Relaxed structures: In0.3125Ga0.6875As0.0625Sb0.9375/Al0.875Ga0.125As0.0625Sb0.9375 on GaSb(001)

Each layer is strained to the substrate's lattice, and an alloy is one quasirandom cell.

A superlattice of the two layers (Al21As3Ga18In9Sb45), relaxed in r2SCAN:
96
Lattice="8.6394 0 0 0 8.6394 0 0 0 37.3824" pbc="T T T"
In 0.052 4.337 0.707
Ga 4.251 4.337 0.716
Ga 0.034 8.623 0.717
Ga 4.274 8.626 0.779
Sb 6.384 4.319 2.243
Sb 6.502 8.635 2.183
Sb 2.123 8.563 2.345
Sb 2.238 4.414 2.414
In 6.494 2.132 3.94
In 6.49 6.502 3.944
In 2.139 2.156 4.021
Ga 2.139 6.501 4.016
Sb 4.254 6.56 5.58
Sb 4.347 2.084 5.671
Sb 0.051 6.458 5.661
Sb 8.604 2.194 5.75
Ga 0.005 8.626 7.189
Ga 4.317 8.618 7.188
In 4.414 4.346 7.272
Ga 8.561 4.345 7.295
Sb 2.174 8.637 8.715
Sb 6.471 8.619 8.7
Sb 2.083 4.323 8.815
As 6.576 4.331 8.803
Ga 6.495 2.224 10.187
Ga 6.497 6.406 10.187
Ga 2.168 2.134 10.268
Ga 2.17 6.506 10.273
Sb 0 2.085 11.745
Sb 8.628 6.553 11.727
Sb 4.338 2.186 11.775
Sb 4.354 6.452 11.757
Ga 4.321 4.333 13.342
Ga 4.333 8.626 13.27
Ga 8.635 8.626 13.322
In 0.01 4.331 13.377
Sb 2.178 8.554 14.833
Sb 6.471 8.637 14.807
Sb 6.382 4.313 14.963
Sb 2.267 4.407 14.981
In 2.188 2.12 16.538
Ga 2.193 6.519 16.538
In 6.455 2.093 16.62
In 6.462 6.537 16.614
Sb 0.124 6.517 18.188
Sb 4.206 6.537 18.242
Sb 0.036 2.124 18.288
Sb 4.286 2.108 18.341
Al 0.033 4.343 19.718
Al 4.29 4.343 19.734
Al 0.133 8.618 19.84
Al 4.186 8.619 19.89
Sb 6.485 4.341 21.239
Sb 2.157 4.324 21.3
As 2.149 8.631 21.327
Sb 6.488 8.62 21.266
Al 2.157 2.061 22.733
Al 2.158 6.575 22.748
Ga 6.48 2.164 22.766
Al 6.483 6.476 22.818
Sb 0 2.146 24.291
Sb 4.319 2.152 24.295
Sb 0.017 6.492 24.321
Sb 4.304 6.489 24.323
Al 0.006 4.312 25.834
Ga 4.31 4.314 25.837
Al 4.325 0.007 25.864
Al 8.63 0.007 25.859
Sb 2.155 0.005 27.393
Sb 6.479 0.001 27.405
Sb 2.161 4.315 27.379
Sb 6.474 4.318 27.389
Al 2.154 2.166 28.927
Al 6.478 2.151 28.95
Al 2.154 6.474 28.927
Al 6.477 6.488 28.95
Sb 0.01 2.146 30.49
Sb 4.301 2.15 30.473
Sb 0.006 6.492 30.498
Sb 4.304 6.488 30.481
Al 4.215 0.006 32.037
Al 4.318 4.313 31.999
Al 8.632 4.313 32.015
Al 0.091 0.005 32.077
As 2.177 0.001 33.47
Sb 6.448 0.015 33.505
Sb 2.163 4.317 33.533
Sb 6.466 4.3 33.564
Al 2.177 2.029 34.929
Al 2.181 6.609 34.926
Ga 6.445 2.129 35.094
Al 6.447 6.505 35.051
Sb 0.041 2.059 36.495
Sb 0.032 6.583 36.461
Sb 4.258 2.132 36.602
Sb 4.274 6.51 36.573
